Relaxed structures from a DFT study of these cases:
- a (001) superlattice of rock-salt MgO and BeO; 1 and 1 cation planes in turn, stress-free
- wurtzite BeO; stress-free

They can include metastable forms, forms that only their symmetry keeps from distorting, and reference structures, such as a clean host or a free molecule. Many lattices were held, and may come from another functional. Learned potentials proposed many of the starting structures, and made any amorphous part.

A crystal, started in the rock salt structure (BeMgO2), relaxed in PBEsol with the lattice free:
{"group": "P2_1", "cell": {"a": 4.071, "b": 4.231, "c": 4.264, "beta": 92.33}, "sites": [["Be", "2a", 0.4117, 0.0859, 0.3611], ["Mg", "2a", 0.0021, 0.0078, 0.7693], ["O", "2a", 0.0508, 0.9988, 0.2463], ["O", "2a", 0.4962, 0.441, 0.3078]]}

A crystal, started in the rock salt structure (BeMgO2), relaxed in r2SCAN+rVV10 with the lattice free:
{"group": "P2_1", "cell": {"a": 4.076, "b": 4.211, "c": 4.217, "beta": 92.36}, "sites": [["Be", "2a", 0.4099, 0.0872, 0.3618], ["Mg", "2a", 0.0019, 0.0066, 0.7688], ["O", "2a", 0.0512, 0.9988, 0.2479], ["O", "2a", 0.4958, 0.441, 0.3063]]}

A crystal, started in the rock salt structure (BeMgO2), relaxed in LDA with the lattice free:
{"group": "P2_1", "cell": {"a": 4.034, "b": 4.181, "c": 4.176, "beta": 92.0}, "sites": [["Be", "2a", 0.0859, 0.0846, 0.143], ["Mg", "2a", 0.4987, 0.0074, 0.7328], ["O", "2a", 0.0035, 0.4423, 0.1949], ["O", "2a", 0.4501, 0.9992, 0.2519]]}
